Relaxed structures: Pnma PbCl2(100) on F-43m AlAs(100)

4 cells of PbCl2(100) on 10 of AlAs(100), with [02-1] along [02-1]; the film is strained by −1.0% and −1.0% in the plane and +1.2% along its normal. The learned potential PET-MAD placed the film on the substrate, for up to three pairs of terminations. DFT then relaxed up to 6 Å on each side of the interface, with the rest of the substrate held and the rest of the film rigid, and the same atoms of each slab alone.

The interface (70 Al, 70 As, 80 Cl and 40 Pb atoms), relaxed in r2SCAN+rVV10:
260
Lattice="-4.0073 12.0219 0 -12.0219 -4.0073 0 0 0 53.76" pbc="T T F"
As -6.008 -0.023 6.925
As -10.015 3.984 6.925
As -2.001 3.984 6.925
As -14.023 7.992 6.925
As -6.008 7.992 6.925
Al -12.547 0.002 8.722
Al -7.49 -0.001 8.717
Al -4.533 0.002 8.722
Al -11.498 4.006 8.717
Al -8.54 4.009 8.722
Al -3.483 4.006 8.717
Al -15.505 8.014 8.717
Al -12.547 8.017 8.722
Al -7.49 8.014 8.717
Al -4.533 8.017 8.722
As -12.018 -2.002 10.034
As -8.015 -2.003 10.036
As -12.022 2.004 10.036
As -8.011 2.005 10.034
As -4.007 2.004 10.036
As -12.018 6.012 10.034
As -8.015 6.012 10.036
As -4.003 6.012 10.034
As -8.011 10.02 10.034
As -4.007 10.019 10.036
Al -10.018 -1.98 11.465
Al -14.026 2.028 11.465
Al -10.017 1.98 11.463
Al -6.011 2.027 11.465
Al -2.003 1.98 11.463
Al -14.024 5.987 11.463
Al -10.018 6.035 11.465
Al -6.01 5.987 11.463
Al -10.017 9.994 11.463
Al -6.011 10.042 11.465
As -10.018 0 12.874
As -6.011 0 12.874
As -2.004 0 12.874
As -14.026 4.007 12.874
As -10.018 4.007 12.874
As -6.011 4.007 12.874
As -2.004 4.007 12.874
As -14.026 8.015 12.874
As -10.018 8.015 12.874
As -6.011 8.015 12.874
Al -12.022 0 14.291
Al -8.015 0 14.291
Al -4.007 0 14.291
Al 0 0 14.291
Al -12.022 4.007 14.291
Al -8.015 4.007 14.291
Al -4.007 4.007 14.291
Al -12.022 8.015 14.291
Al -8.015 8.015 14.291
Al -4.007 8.015 14.291
As -12.022 -2.004 15.708
As -8.015 -2.004 15.708
As -12.022 2.004 15.708
As -8.015 2.004 15.708
As -4.007 2.004 15.708
As -12.022 6.011 15.708
As -8.015 6.011 15.708
As -4.007 6.011 15.708
As -8.015 10.018 15.708
As -4.007 10.018 15.708
Al -10.018 -2.004 17.125
Al -6.011 -2.004 17.125
Al -10.018 2.004 17.125
Al -6.011 2.004 17.125
Al -2.004 2.004 17.125
Al -14.026 6.011 17.125
Al -10.018 6.011 17.125
Al -6.011 6.011 17.125
Al -2.004 6.011 17.125
Al -6.011 10.018 17.125
As -10.018 0 18.541
As -6.011 0 18.541
As -2.004 0 18.541
As -14.026 4.007 18.541
As -10.018 4.007 18.541
As -6.011 4.007 18.541
As -2.004 4.007 18.541
As -14.026 8.015 18.541
As -10.018 8.015 18.541
As -6.011 8.015 18.541
Al -12.022 0 19.958
Al -8.015 0 19.958
Al -4.007 0 19.958
Al 0 0 19.958
Al -12.022 4.007 19.958
Al -8.015 4.007 19.958
Al -4.007 4.007 19.958
Al -12.022 8.015 19.958
Al -8.015 8.015 19.958
Al -4.007 8.015 19.958
As -8.064 1.984 21.325
As -12.028 -1.976 21.44
As -8.026 -2.013 21.366
As -11.991 2.004 21.363
As -3.986 1.999 21.366
As -12.059 6.016 21.406
As -8.028 6.009 21.355
As -3.961 6.024 21.35
As -7.93 10.002 21.39
As -3.986 10.023 21.382
Al -6.051 1.903 22.674
Al -5.986 5.986 22.703
Al -9.988 9.946 22.707
Al -10.014 2.037 22.804
Al -13.975 2.084 22.762
Al -10.025 6.013 22.779
Al -9.987 -1.969 22.851
Al -2.042 1.976 22.874
Al -14.065 6.069 22.866
Al -5.921 9.991 22.872
As -6.039 3.925 23.962
As -5.879 -0.116 24.082
As -10.08 4.043 24.226
As -1.936 4.117 24.233
As -5.952 7.903 24.238
As -9.977 8.009 24.196
As -1.9 -0.017 24.285
As -9.906 0.076 24.273
As -14.052 4.028 24.258
As -14.009 8.08 24.34
Al -7.955 3.978 25.404
Al -7.774 0.228 25.51
Al -3.964 7.115 25.465
Al -11.952 0.086 25.615
Al -7.979 8.081 25.611
Al -3.941 0.141 25.665
Al -12.06 4.27 25.662
Al -11.934 7.95 25.651
Al -11.996 -3.585 25.774
Al -4.86 2.638 25.825
As -3.425 4.728 26.102
Cl -7.924 -1.831 26.727
Cl -11.974 2.143 26.674
Cl -7.875 5.972 26.672
As -7.148 2.213 26.829
As -7.836 9.954 27.126
As -12.192 -1.659 27.225
As -11.807 6.126 27.226
Cl -4.2 10.949 27.403
Cl -3.906 7.804 27.568
Cl -4.684 0.811 28.752
Pb -2.658 5.433 28.914
Cl -9.57 1.894 28.99
Pb -13.861 6.436 29.233
Pb -9.737 10.103 29.228
Pb -10.295 -0.854 29.341
Cl -13.032 3.71 29.305
Cl -5.373 5.272 29.419
Pb -6.352 8.343 29.404
Pb -1.879 1.01 29.5
Pb -6.643 2.596 29.699
Pb -10.4 4.54 29.726
Cl -8.924 7.425 29.806
Cl -12.663 8.927 29.853
Cl -12.929 -0.507 30.35
Cl -7.193 10.56 30.979
Cl -3.602 8.697 31.169
Cl -7.302 0.422 31.344
Cl -11.987 -3.722 31.515
Cl -11.929 6.098 31.575
Cl -3.86 2.251 31.667
Cl -11.308 2.472 31.653
Cl -8.124 4.27 31.689
Cl -10.335 -0.665 32.448
Cl -2.506 5.494 32.38
Cl -6.42 7.41 32.368
Cl -10.331 9.407 32.455
Pb -5.041 0.144 33.239
Pb -13.076 3.967 33.226
Pb -4.971 10.054 33.184
Pb -9.11 2.012 33.306
Pb -9.061 -2.945 33.414
Pb -1.046 3.066 33.414
Pb -5.054 5.069 33.414
Pb -9.061 7.073 33.414
Cl -2.357 0.44 34.151
Cl -6.365 2.444 34.151
Cl -10.372 4.447 34.151
Cl -14.379 6.451 34.151
Cl -8.02 -0.853 35.062
Cl -12.027 1.15 35.062
Cl -4.013 7.161 35.062
Cl -8.02 9.165 35.062
Cl -11.318 -2.457 35.409
Cl -3.303 3.554 35.409
Cl -7.311 5.558 35.409
Cl -11.318 7.561 35.409
Cl -4.962 0.255 36.317
Cl -8.969 2.258 36.317
Cl -12.976 4.262 36.317
Cl -4.962 10.273 36.317
Pb -10.276 -0.364 37.057
Pb -2.261 5.647 37.057
Pb -6.268 7.65 37.057
Pb -10.276 9.654 37.057
Pb -2.269 0.639 37.242
Pb -6.276 2.643 37.242
Pb -10.283 4.647 37.242
Pb -14.29 6.65 37.242
Cl -8.966 -2.75 37.984
Cl -12.973 -0.746 37.984
Cl -4.959 5.264 37.984
Cl -8.966 7.268 37.984
Cl -7.312 0.548 38.893
Cl -11.319 2.552 38.893
Cl -3.305 8.563 38.893
Cl -7.312 10.566 38.893
Cl -12.026 -3.861 39.238
Cl -4.011 2.15 39.238
Cl -8.018 4.154 39.238
Cl -12.026 6.158 39.238
Cl -10.372 -0.559 40.148
Cl -2.358 5.452 40.148
Cl -6.365 7.455 40.148
Cl -10.372 9.459 40.148
Pb -5.051 0.059 40.882
Pb -9.058 2.063 40.882
Pb -13.066 4.066 40.882
Pb -5.051 10.077 40.882
Pb -9.061 -2.945 41.072
Pb -1.046 3.066 41.072
Pb -5.054 5.069 41.072
Pb -9.061 7.073 41.072
Cl -2.352 0.45 41.8
Cl -6.36 2.454 41.8
Cl -10.367 4.457 41.8
Cl -14.374 6.461 41.8
Cl -8.007 -0.842 42.654
Cl -12.015 1.161 42.654
Cl -4 7.172 42.654
Cl -8.007 9.176 42.654
Cl -11.304 -2.427 43.106
Cl -3.289 3.584 43.106
Cl -7.297 5.588 43.106
Cl -11.304 7.591 43.106
Cl -4.958 0.251 44.092
Cl -8.966 2.254 44.092
Cl -12.973 4.258 44.092
Cl -4.958 10.269 44.092
Pb -10.225 -0.259 44.587
Pb -2.21 5.752 44.587
Pb -6.217 7.755 44.587
Pb -10.225 9.759 44.587
Pb -2.027 1.081 45.068
Pb -6.034 3.085 45.068
Pb -10.041 5.088 45.068
Pb -14.049 7.092 45.068
Cl -8.78 -2.387 45.901
Cl -12.787 -0.383 45.901
Cl -4.772 5.628 45.901
Cl -8.78 7.631 45.901
Cl -12.021 -3.863 46.756
Cl -4.006 2.148 46.756
Cl -8.014 4.152 46.756
Cl -12.021 6.155 46.756

The strained slab of Pnma PbCl2(100) alone (80 Cl and 40 Pb atoms), relaxed in r2SCAN+rVV10:
120
Lattice="-4.0073 12.0219 0 -12.0219 -4.0073 0 0 0 33.6" pbc="T T F"
Cl -3.795 6.763 7.177
Cl -12.081 1.061 7.269
Cl -7.339 5.386 7.703
Cl -11.035 7.401 7.653
Cl -8.777 2.293 8.041
Cl -12.778 4.482 8.085
Cl -4.825 0.362 8.193
Cl -4.778 10.46 8.175
Pb -5.796 7.306 8.921
Pb -13.896 2.094 9.042
Pb -9.932 5.075 8.986
Pb -10.327 9.525 9.214
Pb -10.417 0.26 9.295
Pb -6.328 2.668 9.272
Pb -14.141 6.626 9.302
Pb -2.26 0.523 9.418
Cl -9.011 -2.54 9.695
Cl -12.959 -0.775 10.018
Cl -4.688 5.131 10.075
Cl -8.751 7.405 10.125
Cl -11.166 2.568 10.82
Cl -7.276 0.612 10.933
Cl -3.16 8.559 10.877
Cl -7.237 10.547 11.009
Cl -11.897 -3.897 11.332
Cl -7.938 4.178 11.265
Cl -11.92 6.214 11.261
Cl -3.943 2.108 11.356
Cl -10.365 9.477 12.132
Cl -10.279 -0.551 12.248
Cl -6.234 7.421 12.21
Cl -2.227 5.484 12.293
Pb -8.949 2.089 12.944
Pb -4.958 0.091 12.964
Pb -12.978 4.094 12.957
Pb -4.98 10.071 12.959
Pb -8.973 -2.944 13.136
Pb -12.98 -0.941 13.136
Pb -4.966 5.07 13.136
Pb -8.973 7.074 13.136
Cl -2.269 0.441 13.872
Cl -6.277 2.445 13.872
Cl -10.284 4.449 13.872
Cl -14.291 6.452 13.872
Cl -7.932 -0.852 14.784
Cl -11.939 1.152 14.784
Cl -3.924 7.163 14.784
Cl -7.932 9.166 14.784
Cl -11.23 -2.455 15.13
Cl -3.215 3.556 15.13
Cl -7.223 5.559 15.13
Cl -11.23 7.563 15.13
Cl -4.873 0.256 16.038
Cl -8.881 2.26 16.038
Cl -12.888 4.263 16.038
Cl -4.873 10.274 16.038
Pb -10.188 -0.363 16.778
Pb -2.173 5.648 16.778
Pb -6.18 7.652 16.778
Pb -10.188 9.655 16.778
Pb -2.18 0.641 16.963
Pb -6.188 2.644 16.963
Pb -10.195 4.648 16.963
Pb -14.202 6.652 16.963
Cl -8.878 -2.749 17.705
Cl -12.885 -0.745 17.705
Cl -4.871 5.266 17.705
Cl -8.878 7.269 17.705
Cl -7.224 0.549 18.615
Cl -11.231 2.553 18.615
Cl -3.217 8.564 18.615
Cl -7.224 10.568 18.615
Cl -11.938 -3.859 18.96
Cl -3.923 2.152 18.96
Cl -7.93 4.155 18.96
Cl -11.938 6.159 18.96
Cl -10.284 -0.558 19.869
Cl -2.27 5.453 19.869
Cl -6.277 7.457 19.869
Cl -10.284 9.46 19.869
Pb -4.963 0.06 20.604
Pb -8.97 2.064 20.604
Pb -12.977 4.067 20.604
Pb -4.963 10.079 20.604
Pb -8.973 -2.944 20.794
Pb -12.98 -0.941 20.794
Pb -4.966 5.07 20.794
Pb -8.973 7.074 20.794
Cl -2.264 0.451 21.522
Cl -6.271 2.455 21.522
Cl -10.279 4.459 21.522
Cl -14.286 6.462 21.522
Cl -7.919 -0.841 22.376
Cl -11.927 1.162 22.376
Cl -3.912 7.173 22.376
Cl -7.919 9.177 22.376
Cl -11.216 -2.426 22.827
Cl -3.201 3.585 22.827
Cl -7.209 5.589 22.827
Cl -11.216 7.593 22.827
Cl -4.87 0.252 23.814
Cl -8.877 2.256 23.814
Cl -12.885 4.259 23.814
Cl -4.87 10.27 23.814
Pb -10.136 -0.258 24.308
Pb -2.122 5.753 24.308
Pb -6.129 7.757 24.308
Pb -10.136 9.76 24.308
Pb -1.939 1.082 24.789
Pb -5.946 3.086 24.789
Pb -9.953 5.09 24.789
Pb -13.96 7.093 24.789
Cl -8.691 -2.386 25.623
Cl -12.699 -0.382 25.623
Cl -4.684 5.629 25.623
Cl -8.691 7.633 25.623
Cl -11.933 -3.862 26.478
Cl -3.918 2.149 26.478
Cl -7.925 4.153 26.478
Cl -11.933 6.157 26.478

The interface (70 Al, 70 As, 80 Cl and 40 Pb atoms), relaxed in r2SCAN+rVV10:
260
Lattice="-4.0073 12.0219 0 -12.0219 -4.0073 0 0 0 53.76" pbc="T T F"
As -6.01 -0.279 6.501
As -10.018 0.286 6.503
As -2.003 0.286 6.503
As -10.017 3.728 6.501
As -2.002 3.728 6.501
As -14.025 4.293 6.503
As -6.011 4.293 6.503
As -14.024 7.735 6.501
As -6.01 7.735 6.501
As -10.018 8.3 6.503
Al -10.015 -2.001 6.679
Al -14.023 2.007 6.679
Al -6.008 2.007 6.679
Al -10.015 6.014 6.679
Al -6.008 10.021 6.679
Al -12.022 -0.003 7.973
Al -8.013 -0.002 7.973
Al -4.008 -0.003 7.973
Al -12.02 4.005 7.973
Al -8.015 4.005 7.973
Al -4.006 4.005 7.973
Al -12.022 8.012 7.973
Al -8.013 8.013 7.973
Al -4.008 8.012 7.973
Al -4.006 12.02 7.973
As -12.007 -2.007 9.423
As -8.03 -2.006 9.422
As -12.037 2.002 9.422
As -8 2 9.423
As -4.022 2.002 9.422
As -12.007 6.007 9.423
As -8.03 6.009 9.422
As -3.993 6.007 9.423
As -8 10.014 9.423
As -4.022 10.016 9.422
Al -10.018 -2.004 10.835
Al -6.011 -2.004 10.835
Al -10.018 2.004 10.835
Al -6.011 2.004 10.835
Al -2.004 2.004 10.835
Al -14.026 6.011 10.835
Al -10.018 6.011 10.835
Al -6.011 6.011 10.835
Al -2.004 6.011 10.835
Al -6.011 10.018 10.835
As -10.018 0 12.252
As -6.011 0 12.252
As -2.004 0 12.252
As -14.026 4.007 12.252
As -10.018 4.007 12.252
As -6.011 4.007 12.252
As -2.004 4.007 12.252
As -14.026 8.015 12.252
As -10.018 8.015 12.252
As -6.011 8.015 12.252
Al -12.022 0 13.669
Al -8.015 0 13.669
Al -4.007 0 13.669
Al 0 0 13.669
Al -12.022 4.007 13.669
Al -8.015 4.007 13.669
Al -4.007 4.007 13.669
Al -12.022 8.015 13.669
Al -8.015 8.015 13.669
Al -4.007 8.015 13.669
As -12.022 -2.004 15.086
As -8.015 -2.004 15.086
As -12.022 2.004 15.086
As -8.015 2.004 15.086
As -4.007 2.004 15.086
As -12.022 6.011 15.086
As -8.015 6.011 15.086
As -4.007 6.011 15.086
As -8.015 10.018 15.086
As -4.007 10.018 15.086
Al -10.018 -2.004 16.502
Al -6.011 -2.004 16.502
Al -10.018 2.004 16.502
Al -6.011 2.004 16.502
Al -2.004 2.004 16.502
Al -14.026 6.011 16.502
Al -10.018 6.011 16.502
Al -6.011 6.011 16.502
Al -2.004 6.011 16.502
Al -6.011 10.018 16.502
As -10.018 0 17.919
As -6.011 0 17.919
As -2.004 0 17.919
As -14.026 4.007 17.919
As -10.018 4.007 17.919
As -6.011 4.007 17.919
As -2.004 4.007 17.919
As -14.026 8.015 17.919
As -10.018 8.015 17.919
As -6.011 8.015 17.919
Al -12.022 0.015 19.328
Al -8.005 -0.018 19.344
Al -4.008 -0.031 19.333
Al -8.008 4.011 19.337
Al -4.018 4.009 19.329
Al -12.019 7.988 19.343
Al -8.019 8.004 19.347
Al -4.013 8.018 19.319
Al -4.012 12.019 19.346
Al -12.02 4.014 19.364
As -7.953 -2.033 20.745
As -7.986 2.001 20.729
As -4.047 1.984 20.703
As -4.042 6.021 20.707
As -4.044 10.009 20.748
As -12.008 -1.963 20.79
As -12.035 1.966 20.846
As -12.015 6.005 20.794
As -7.993 6.001 20.751
As -8.045 10.005 20.769
Al -2.091 2.114 22.136
Al -9.913 -1.905 22.173
Al -9.911 2.01 22.234
Al -6.005 1.951 22.204
Al -14.075 5.875 22.166
Al -9.958 5.967 22.21
Al -5.994 6.034 22.202
Al -2.155 6.043 22.236
Al -6.054 9.851 22.178
Al -6 -1.998 22.273
Al -12.033 0.116 22.972
As -2.009 -0.016 23.451
As -14.179 8.032 23.511
As -5.737 4.002 23.604
As -9.835 0 23.735
As -6.333 -0.004 23.711
As -13.834 3.97 23.707
As -10.236 4.002 23.672
As -2.218 4.012 23.71
As -6.267 7.947 23.734
As -9.77 7.985 23.707
Al -7.983 3.728 24.241
Al -11.986 7.473 24.19
Al -4.038 8.411 24.325
Al -4.15 0.38 24.423
Pb -0.199 0.479 25.483
Cl -12.077 6.112 25.935
Cl -4.122 9.767 26.089
Cl -3.81 1.512 26.244
Cl -7.926 3.195 26.37
Pb -5.068 4.082 26.806
Pb -9.226 6.212 26.755
Pb -12.969 8.731 27.32
Cl -6.787 5.983 28.425
Cl -10.527 8.117 28.499
Cl -1.704 0.526 28.644
Cl -10.147 4.524 28.596
Cl -13.96 6.677 28.614
Cl -2.846 4.21 28.73
Cl -5.943 2.381 28.764
Cl -10.408 -1.798 29.002
Cl -13.117 3.287 29.546
Cl -5.007 -0.763 29.596
Cl -9.045 1.358 29.647
Cl -5.003 9.222 29.599
Pb -3.541 1.973 30.318
Pb -7.713 3.961 30.461
Pb -15.835 7.945 30.518
Pb -11.684 1.046 30.636
Pb -11.801 5.825 30.663
Pb -3.649 6.933 30.701
Pb -7.624 9.089 30.708
Pb -7.674 -0.921 30.78
Cl -9.04 6.428 31.345
Cl -0.916 2.456 31.442
Cl -5.047 4.402 31.432
Cl -12.879 8.385 31.429
Cl -10.689 3.142 32.259
Cl -14.598 5.074 32.287
Cl -6.577 11.122 32.294
Cl -6.638 1.121 32.352
Cl -9.917 -0.487 32.683
Cl -1.902 5.524 32.683
Cl -5.91 7.527 32.683
Cl -9.917 9.531 32.683
Cl -11.575 -3.787 33.59
Cl -3.56 2.224 33.59
Cl -7.568 4.228 33.59
Cl -11.575 6.232 33.59
Pb -4.867 -0.398 34.331
Pb -8.875 1.605 34.331
Pb -12.882 3.609 34.331
Pb -4.867 9.62 34.331
Pb -12.889 -1.398 34.516
Pb -4.875 4.613 34.516
Pb -8.882 6.616 34.516
Pb -12.889 8.62 34.516
Cl -7.565 -0.78 35.258
Cl -11.572 1.223 35.258
Cl -3.558 7.234 35.258
Cl -7.565 9.238 35.258
Cl -1.904 0.514 36.167
Cl -5.911 2.518 36.167
Cl -9.918 4.521 36.167
Cl -13.926 6.525 36.167
Cl -10.625 -1.891 36.512
Cl -2.61 4.12 36.512
Cl -6.617 6.124 36.512
Cl -10.625 8.127 36.512
Cl -4.964 -0.593 37.421
Cl -8.971 1.411 37.421
Cl -12.979 3.414 37.421
Cl -4.964 9.425 37.421
Pb -3.65 2.029 38.156
Pb -7.657 4.032 38.156
Pb -11.665 6.036 38.156
Pb -15.672 8.04 38.156
Pb -7.66 -0.976 38.346
Pb -11.667 1.028 38.346
Pb -3.653 7.039 38.346
Pb -7.66 9.043 38.346
Cl -0.956 2.41 39.082
Cl -4.964 4.414 39.082
Cl -8.971 6.417 39.082
Cl -12.978 8.421 39.082
Cl -6.619 1.116 39.993
Cl -10.626 3.12 39.993
Cl -14.633 5.124 39.993
Cl -6.619 11.135 39.993
Cl -9.917 -0.487 40.34
Cl -1.902 5.524 40.34
Cl -5.91 7.527 40.34
Cl -9.917 9.531 40.34
Cl -11.564 -3.78 41.238
Cl -3.549 2.231 41.238
Cl -7.557 4.235 41.238
Cl -11.564 6.238 41.238
Pb -4.901 -0.442 41.965
Pb -8.908 1.561 41.965
Pb -12.915 3.565 41.965
Pb -4.901 9.576 41.965
Pb -0.865 2.598 42.239
Pb -4.872 4.602 42.239
Pb -8.879 6.605 42.239
Pb -12.887 8.609 42.239
Cl -7.539 -0.731 43.072
Cl -11.546 1.272 43.072
Cl -3.532 7.283 43.072
Cl -7.539 9.287 43.072
Cl -1.978 0.367 43.732
Cl -5.985 2.37 43.732
Cl -9.993 4.374 43.732
Cl -14 6.378 43.732
Cl -10.687 -2.027 44.229
Cl -2.672 3.984 44.229
Cl -6.68 5.988 44.229
Cl -10.687 7.992 44.229
Pb -3.664 2.038 45.733
Pb -7.671 4.041 45.733
Pb -11.679 6.045 45.733
Pb -15.686 8.049 45.733
Cl -1.244 1.854 47.101
Cl -5.251 3.858 47.101
Cl -9.258 5.862 47.101
Cl -13.266 7.865 47.101

The strained slab of Pnma PbCl2(100) alone (80 Cl and 40 Pb atoms), relaxed in r2SCAN+rVV10:
120
Lattice="-4.0073 12.0219 0 -12.0219 -4.0073 0 0 0 34.56" pbc="T T F"
Cl -11.317 -3.3 6.521
Cl -3.301 2.71 6.526
Cl -7.313 4.717 6.521
Cl -11.318 6.719 6.523
Pb -0.895 2.556 7.879
Pb -4.906 4.559 7.878
Pb -8.912 6.565 7.878
Pb -12.918 8.568 7.878
Cl -1.854 0.597 9.389
Cl -5.861 2.599 9.392
Cl -9.869 4.606 9.39
Cl -13.878 6.61 9.39
Cl -10.564 -1.807 9.876
Cl -2.551 4.205 9.877
Cl -6.559 6.207 9.876
Cl -10.567 8.211 9.876
Cl -5.015 -0.699 10.523
Cl -9.021 1.303 10.524
Cl -13.031 3.307 10.526
Cl -5.013 9.32 10.525
Pb -3.67 1.98 11.372
Pb -7.678 3.985 11.371
Pb -11.686 5.989 11.371
Pb -15.693 7.994 11.372
Pb -7.671 -0.971 11.638
Pb -11.679 1.033 11.638
Pb -3.667 7.044 11.639
Pb -7.671 9.048 11.637
Cl -0.98 2.35 12.377
Cl -4.986 4.353 12.377
Cl -8.994 6.356 12.377
Cl -13.001 8.361 12.375
Cl -6.634 1.062 13.254
Cl -10.639 3.067 13.255
Cl -14.646 5.07 13.254
Cl -6.631 11.081 13.255
Cl -9.929 -0.532 13.62
Cl -1.915 5.479 13.62
Cl -5.922 7.483 13.62
Cl -9.929 9.486 13.62
Cl -11.587 -3.831 14.528
Cl -3.573 2.18 14.528
Cl -7.58 4.183 14.528
Cl -11.587 6.187 14.528
Pb -4.88 -0.443 15.269
Pb -8.887 1.561 15.269
Pb -12.894 3.564 15.269
Pb -4.88 9.575 15.269
Pb -0.88 2.564 15.454
Pb -4.887 4.568 15.454
Pb -8.894 6.572 15.454
Pb -12.902 8.575 15.454
Cl -7.578 -0.825 16.195
Cl -11.585 1.179 16.195
Cl -3.57 7.189 16.195
Cl -7.577 9.193 16.195
Cl -1.916 0.47 17.105
Cl -5.923 2.473 17.105
Cl -9.931 4.477 17.105
Cl -13.938 6.481 17.105
Cl -10.637 -1.935 17.45
Cl -2.623 4.075 17.45
Cl -6.63 6.079 17.45
Cl -10.637 8.083 17.45
Cl -4.976 -0.638 18.359
Cl -8.984 1.366 18.359
Cl -12.991 3.369 18.359
Cl -4.976 9.381 18.359
Pb -3.662 1.984 19.094
Pb -7.67 3.988 19.094
Pb -11.677 5.991 19.094
Pb -15.684 7.995 19.094
Pb -7.672 -1.02 19.284
Pb -11.68 0.983 19.284
Pb -3.665 6.994 19.284
Pb -7.672 8.998 19.284
Cl -0.969 2.365 20.02
Cl -4.976 4.369 20.02
Cl -8.983 6.372 20.02
Cl -12.991 8.376 20.02
Cl -6.631 1.072 20.931
Cl -10.638 3.075 20.931
Cl -14.646 5.079 20.931
Cl -6.631 11.09 20.931
Cl -9.929 -0.532 21.278
Cl -1.915 5.479 21.278
Cl -5.922 7.483 21.278
Cl -9.929 9.486 21.278
Cl -11.576 -3.825 22.176
Cl -3.562 2.186 22.176
Cl -7.569 4.19 22.176
Cl -11.576 6.194 22.176
Pb -4.913 -0.487 22.903
Pb -8.921 1.516 22.903
Pb -12.928 3.52 22.903
Pb -4.913 9.531 22.903
Pb -0.877 2.554 23.177
Pb -4.884 4.557 23.177
Pb -8.892 6.561 23.177
Pb -12.899 8.564 23.177
Cl -7.551 -0.776 24.01
Cl -11.559 1.228 24.01
Cl -3.544 7.239 24.01
Cl -7.551 9.242 24.01
Cl -1.99 0.322 24.67
Cl -5.998 2.326 24.67
Cl -10.005 4.329 24.67
Cl -14.012 6.333 24.67
Cl -10.699 -2.071 25.167
Cl -2.685 3.94 25.167
Cl -6.692 5.943 25.167
Cl -10.699 7.947 25.167
Pb -3.676 1.993 26.671
Pb -7.684 3.997 26.671
Pb -11.691 6 26.671
Pb -15.698 8.004 26.671
Cl -1.256 1.81 28.039
Cl -5.263 3.813 28.039
Cl -9.271 5.817 28.039
Cl -13.278 7.821 28.039
